Relaxed structures: Pbam Ru5Si3(110) on Pm-3m TlBr(110)

1 cell of Ru5Si3(110) on 2 of TlBr(110), with [001] along [001]; the film is strained by +0.8% and −1.6% in the plane and +0.8% along its normal. The learned potential PET-MAD placed the film on the substrate, for up to three pairs of terminations. DFT then relaxed up to 6 Å on each side of the interface, with the rest of the substrate held and the rest of the film rigid, and the same atoms of each slab alone.

The interface (14 Br, 30 Ru, 18 Si and 14 Tl atoms), relaxed in r2SCAN+rVV10:
76
Lattice="3.9523 0 0 0 11.1787 0 0 0 44.8" pbc="T T F"
Br 1.959 2.802 6.506
Tl 3.936 5.584 6.5
Br 1.959 8.392 6.506
Tl 3.936 11.173 6.5
Br 1.966 0.004 9.243
Br 1.966 5.594 9.243
Tl 3.947 2.797 9.252
Tl 3.947 8.387 9.252
Tl 0 0 12.123
Br 1.976 2.795 12.123
Tl 0 5.589 12.123
Br 1.976 8.384 12.123
Br 1.976 0 14.918
Tl 0 2.795 14.918
Br 1.976 5.589 14.918
Tl 0 8.384 14.918
Tl 0 0 17.713
Br 1.976 2.795 17.713
Tl 0 5.589 17.713
Br 1.976 8.384 17.713
Br 1.972 11.127 20.363
Tl 3.948 2.917 20.455
Br 1.973 5.617 20.529
Tl 3.949 8.219 20.511
Tl 3.946 10.937 23.022
Br 1.969 2.38 23.165
Tl 3.943 5.546 23.835
Br 1.968 8.396 23.753
Ru 1.967 3.963 25.118
Ru 1.966 1.216 25.797
Ru 1.966 6.733 25.834
Si 3.943 2.784 26.033
Si 3.942 10.892 26.046
Ru 1.966 9.488 26.113
Ru 3.943 5.02 26.771
Si 3.943 7.629 26.941
Ru 1.967 3.206 27.706
Ru 3.942 1.313 27.887
Si 1.966 11.11 27.994
Si 1.967 5.556 28.076
Ru 3.942 9.742 28.226
Ru 1.966 7.922 28.337
Si 3.943 3.54 29.109
Ru 3.943 6.128 29.303
Ru 1.966 1.567 29.804
Ru 1.967 4.324 30.333
Ru 1.966 9.922 30.302
Si 3.942 0.259 30.398
Si 3.943 8.427 30.352
Ru 1.967 7.102 30.873
Ru 3.941 2.549 31.369
Si 3.943 5.215 31.556
Ru 1.97 0.739 32.329
Ru 3.942 10.04 32.392
Si 1.965 3.075 32.651
Si 1.966 8.669 32.651
Ru 3.943 7.299 32.913
Ru 1.966 5.415 32.977
Si 3.946 1.06 33.636
Ru 3.942 3.63 33.927
Ru 1.966 10.239 34.401
Si 3.942 8.902 34.908
Ru 1.966 1.859 34.958
Si 3.942 5.922 34.963
Ru 1.966 7.427 34.979
Ru 1.966 4.633 35.504
Ru 3.94 0.053 35.861
Si 3.944 2.676 36.164
Ru 1.968 9.402 36.914
Ru 3.942 7.615 36.994
Si 1.964 0.617 37.134
Si 1.966 6.265 37.303
Ru 3.942 4.829 37.381
Ru 1.97 3.006 37.54
Si 3.943 10.072 38.047
Ru 3.941 1.316 38.309

The slab of Pm-3m TlBr(110) alone (14 Br and 14 Tl atoms), relaxed in r2SCAN+rVV10:
28
Lattice="3.9523 0 0 0 11.1787 0 0 0 30.24" pbc="T T F"
Br 1.959 2.802 6.707
Tl 3.936 5.584 6.701
Br 1.959 8.392 6.707
Tl 3.936 11.173 6.701
Br 1.966 0.004 9.444
Br 1.966 5.594 9.444
Tl 3.947 2.797 9.452
Tl 3.947 8.387 9.452
Tl 0 0 12.324
Br 1.976 2.795 12.324
Tl 0 5.589 12.324
Br 1.976 8.384 12.324
Br 1.976 0 15.119
Tl 0 2.795 15.119
Br 1.976 5.589 15.119
Tl 0 8.384 15.119
Tl 0 0 17.913
Br 1.976 2.795 17.913
Tl 0 5.589 17.913
Br 1.976 8.384 17.913
Br 1.981 0 20.791
Tl 0.004 2.796 20.782
Br 1.981 5.59 20.791
Tl 0.004 8.386 20.782
Tl 0.013 0.001 23.419
Tl 0.013 5.59 23.419
Br 1.985 2.79 23.475
Br 1.985 8.379 23.475

The strained slab of Pbam Ru5Si3(110) alone (30 Ru and 18 Si atoms), relaxed in r2SCAN+rVV10:
48
Lattice="3.9523 0 0 0 11.1787 0 0 0 26.88" pbc="T T F"
Ru 1.961 4.11 6.961
Si 3.937 2.734 7.379
Ru 1.961 1.166 7.45
Ru 1.962 6.675 7.588
Si 3.937 10.876 7.555
Ru 1.961 9.482 7.822
Ru 3.938 5.06 8.282
Si 3.938 7.728 8.546
Ru 1.962 3.215 9.308
Ru 3.937 1.391 9.429
Si 1.961 11.15 9.637
Si 1.962 5.574 9.739
Ru 3.937 9.819 9.865
Ru 1.961 7.953 10.007
Si 3.938 3.469 10.763
Ru 3.938 6.096 10.914
Ru 1.961 1.558 11.429
Si 3.938 8.402 11.911
Ru 1.961 9.918 11.945
Si 3.937 0.244 12.028
Ru 1.962 4.315 11.956
Ru 1.962 7.095 12.511
Ru 3.936 2.542 13.008
Si 3.939 5.207 13.194
Ru 1.965 0.732 13.967
Ru 3.937 10.033 14.03
Si 1.96 3.068 14.289
Si 1.961 8.662 14.289
Ru 1.962 5.408 14.615
Ru 3.938 7.291 14.551
Si 3.941 1.052 15.274
Ru 3.937 3.622 15.565
Ru 1.961 10.232 16.039
Si 3.938 8.895 16.546
Ru 1.962 1.851 16.596
Si 3.937 5.915 16.601
Ru 1.961 7.42 16.617
Ru 1.961 4.626 17.142
Ru 3.936 0.046 17.499
Si 3.939 2.668 17.802
Ru 3.938 7.607 18.632
Ru 1.963 9.395 18.552
Si 1.959 0.61 18.772
Si 1.962 6.258 18.942
Ru 3.937 4.822 19.019
Ru 1.965 2.999 19.179
Si 3.938 10.065 19.686
Ru 3.936 1.309 19.947

The interface (14 Br, 30 Ru, 18 Si and 14 Tl atoms), relaxed in r2SCAN+rVV10:
76
Lattice="3.9523 0 0 0 11.1787 0 0 0 46.08" pbc="T T F"
Br 1.959 2.802 7.117
Tl 3.936 5.584 7.111
Br 1.959 8.392 7.117
Tl 3.936 11.173 7.111
Br 1.966 0.004 9.854
Tl 3.947 2.797 9.862
Br 1.966 5.594 9.854
Tl 3.947 8.387 9.862
Tl 0 0 12.734
Br 1.976 2.795 12.734
Tl 0 5.589 12.734
Br 1.976 8.384 12.734
Br 1.976 0 15.529
Tl 0 2.795 15.529
Br 1.976 5.589 15.529
Tl 0 8.384 15.529
Tl 0 0 18.323
Br 1.976 2.795 18.323
Tl 0 5.589 18.323
Br 1.976 8.384 18.323
Br 1.958 5.651 20.925
Tl 3.932 2.578 21.133
Tl 3.927 8.465 21.162
Br 1.953 11.128 21.166
Tl 3.923 5.245 23.47
Br 1.972 2.635 24.086
Br 2.061 7.989 24.386
Tl 3.719 11.023 24.525
Ru 0.096 7.593 26.165
Si 0.1 5.205 26.305
Ru 2.067 3.365 26.595
Ru 2.085 0.427 27.335
Si 0.1 1.988 27.366
Ru 2.073 6.01 27.439
Si 0.105 10.027 27.376
Ru 2.079 8.789 27.737
Ru 0.096 4.153 28.363
Si 0.099 7.063 28.474
Ru 2.075 2.439 29.199
Ru 0.1 0.601 29.331
Si 2.074 4.818 29.613
Si 2.077 10.382 29.566
Ru 0.1 9.083 29.824
Ru 2.076 7.196 29.902
Si 0.1 2.677 30.676
Ru 0.099 5.341 30.853
Ru 2.075 0.809 31.337
Si 0.1 7.629 31.812
Ru 2.077 3.567 31.885
Ru 2.075 9.151 31.884
Si 0.099 10.671 31.946
Ru 2.076 6.346 32.428
Ru 0.098 1.792 32.925
Si 0.1 4.458 33.111
Ru 0.098 9.284 33.947
Ru 2.079 11.162 33.884
Si 2.074 2.337 34.158
Si 2.075 7.949 34.193
Ru 2.076 4.696 34.508
Ru 0.1 6.551 34.461
Si 0.103 0.209 35.284
Ru 0.098 2.959 35.412
Ru 2.076 9.552 36.025
Ru 2.077 1.172 36.377
Ru 2.076 6.68 36.448
Si 0.101 8.302 36.418
Si 0.098 5.191 36.54
Ru 2.074 3.862 37.033
Si 0.098 2.128 37.665
Ru 0.099 10.769 37.658
Ru 0.099 7.018 38.434
Ru 2.079 8.487 38.423
Si 2.075 5.581 38.807
Si 2.076 10.845 38.768
Ru 0.098 4.219 38.906
Ru 2.072 1.986 38.982

The strained slab of Pbam Ru5Si3(110) alone (30 Ru and 18 Si atoms), relaxed in r2SCAN+rVV10:
48
Lattice="3.9523 0 0 0 11.1787 0 0 0 25.92" pbc="T T F"
Si 0.086 5.136 6.561
Ru 0.086 7.541 6.721
Ru 2.062 3.355 7.068
Si 0.086 1.895 7.598
Si 0.086 9.996 7.595
Ru 2.062 0.406 7.68
Ru 2.062 5.96 7.772
Ru 2.062 8.78 8.091
Ru 0.086 4.097 8.693
Si 0.086 6.914 8.937
Ru 2.062 2.412 9.552
Ru 0.086 0.602 9.655
Si 2.062 10.387 9.912
Si 2.062 4.784 9.973
Ru 2.062 7.184 10.245
Ru 0.086 9.078 10.166
Si 0.086 2.659 11.016
Ru 0.086 5.33 11.181
Ru 2.061 0.804 11.688
Ru 2.063 3.557 12.231
Si 0.086 7.618 12.158
Ru 2.062 9.14 12.23
Si 0.086 10.661 12.291
Ru 2.062 6.335 12.774
Ru 0.084 1.782 13.271
Si 0.086 4.448 13.457
Ru 2.065 11.151 14.23
Ru 0.085 9.274 14.293
Si 2.06 2.326 14.504
Si 2.061 7.938 14.538
Ru 0.086 6.541 14.807
Ru 2.062 4.686 14.854
Si 0.089 0.198 15.63
Ru 0.084 2.949 15.758
Ru 2.062 9.541 16.371
Ru 2.063 1.161 16.723
Ru 2.062 6.669 16.794
Si 0.087 8.291 16.764
Si 0.085 5.18 16.886
Ru 2.061 3.852 17.379
Si 0.084 2.117 18.011
Ru 0.086 10.758 18.004
Ru 0.085 7.007 18.78
Ru 2.065 8.476 18.769
Si 2.062 10.834 19.114
Si 2.061 5.57 19.153
Ru 2.058 1.975 19.328
Ru 0.084 4.208 19.252

The interface (14 Br, 30 Ru, 18 Si and 14 Tl atoms), relaxed in r2SCAN+rVV10:
76
Lattice="3.9523 0 0 0 11.1787 0 0 0 46.08" pbc="T T F"
Br 1.959 2.802 7.113
Tl 3.936 5.584 7.107
Br 1.959 8.392 7.113
Tl 3.936 11.173 7.107
Br 1.966 0.004 9.85
Br 1.966 5.594 9.85
Tl 3.947 2.797 9.858
Tl 3.947 8.387 9.858
Tl 0 0 12.73
Br 1.976 2.795 12.73
Tl 0 5.589 12.73
Br 1.976 8.384 12.73
Br 1.976 0 15.525
Tl 0 2.795 15.525
Br 1.976 5.589 15.525
Tl 0 8.384 15.525
Tl 0 0 18.319
Br 1.976 2.795 18.319
Tl 0 5.589 18.319
Br 1.976 8.384 18.319
Br 2.028 0.066 20.997
Tl 0.045 2.864 21.063
Br 2.03 5.598 21.064
Tl 0.049 8.312 21.087
Tl 0.11 11.077 23.794
Br 2.089 8.633 23.999
Br 2.102 2.9 24.219
Tl 0.147 5.771 24.193
Ru 0.156 2.228 26.105
Ru 2.133 4.474 26.266
Si 2.127 0.733 26.509
Si 2.132 6.783 26.537
Ru 2.124 9.066 26.587
Ru 0.151 10.627 26.761
Si 0.157 4.029 27.597
Ru 0.156 6.422 27.558
Ru 2.133 2.367 28.16
Si 0.156 9.076 28.638
Ru 2.131 10.681 28.738
Si 0.156 1.013 28.792
Ru 2.132 5.006 28.931
Ru 2.132 7.817 29.082
Ru 0.156 3.219 29.825
Si 0.156 6.02 29.955
Ru 2.134 1.472 30.717
Ru 0.156 10.797 30.772
Si 2.132 9.408 30.989
Si 2.132 3.825 31.088
Ru 2.132 6.2 31.347
Ru 0.156 8.084 31.282
Si 0.16 1.727 32.117
Ru 0.156 4.386 32.298
Ru 2.132 11.012 32.805
Ru 2.134 2.619 33.349
Si 0.157 6.681 33.276
Ru 2.132 8.203 33.348
Si 0.156 9.723 33.41
Ru 2.133 5.398 33.892
Ru 0.155 0.834 34.361
Si 0.159 3.502 34.553
Ru 2.134 10.182 35.304
Ru 0.156 8.278 35.393
Si 2.131 1.399 35.588
Si 2.133 6.973 35.69
Ru 0.157 5.567 35.913
Ru 2.134 3.752 35.998
Si 0.158 10.514 36.583
Ru 0.155 2.017 36.84
Ru 2.133 8.678 37.474
Ru 2.131 0.211 37.795
Si 0.156 7.329 37.811
Si 0.158 4.206 37.931
Ru 2.134 5.762 37.882
Ru 2.135 2.849 38.542
Ru 0.156 9.801 38.786
Si 0.155 1.066 38.981

The strained slab of Pbam Ru5Si3(110) alone (30 Ru and 18 Si atoms), relaxed in r2SCAN+rVV10:
48
Lattice="3.9523 0 0 0 11.1787 0 0 0 25.92" pbc="T T F"
Ru 0.212 2.068 6.638
Ru 2.188 4.416 6.603
Si 2.188 6.758 6.65
Si 2.188 0.684 6.725
Ru 2.188 9.033 7.132
Ru 0.212 10.443 7.104
Ru 0.212 6.619 7.834
Si 0.212 4.128 7.865
Ru 2.188 2.453 8.519
Si 0.212 1.122 9.008
Si 0.212 9.146 9.103
Ru 2.188 10.822 9.129
Ru 2.188 5.11 9.199
Ru 2.188 7.922 9.505
Ru 0.212 3.326 10.141
Si 0.212 6.116 10.25
Ru 2.189 1.58 11.066
Ru 0.212 10.904 11.065
Si 2.187 3.946 11.397
Si 2.188 9.51 11.377
Ru 0.211 8.182 11.623
Ru 2.187 6.299 11.687
Si 0.215 1.825 12.457
Ru 0.211 4.484 12.638
Ru 2.187 11.111 13.146
Si 0.212 6.78 13.617
Ru 2.189 2.718 13.689
Ru 2.187 8.302 13.689
Si 0.211 9.822 13.75
Ru 2.188 5.497 14.232
Ru 0.21 0.932 14.701
Si 0.214 3.6 14.894
Ru 2.189 10.281 15.644
Ru 0.211 8.377 15.733
Si 2.187 1.497 15.928
Si 2.188 7.071 16.031
Ru 2.189 3.85 16.339
Ru 0.212 5.666 16.254
Si 0.213 10.612 16.924
Ru 0.21 2.115 17.181
Ru 2.188 8.777 17.814
Ru 2.186 0.31 18.136
Ru 2.189 5.861 18.223
Si 0.211 7.428 18.152
Si 0.213 4.304 18.271
Ru 2.19 2.947 18.883
Ru 0.211 9.899 19.126
Si 0.21 1.165 19.322
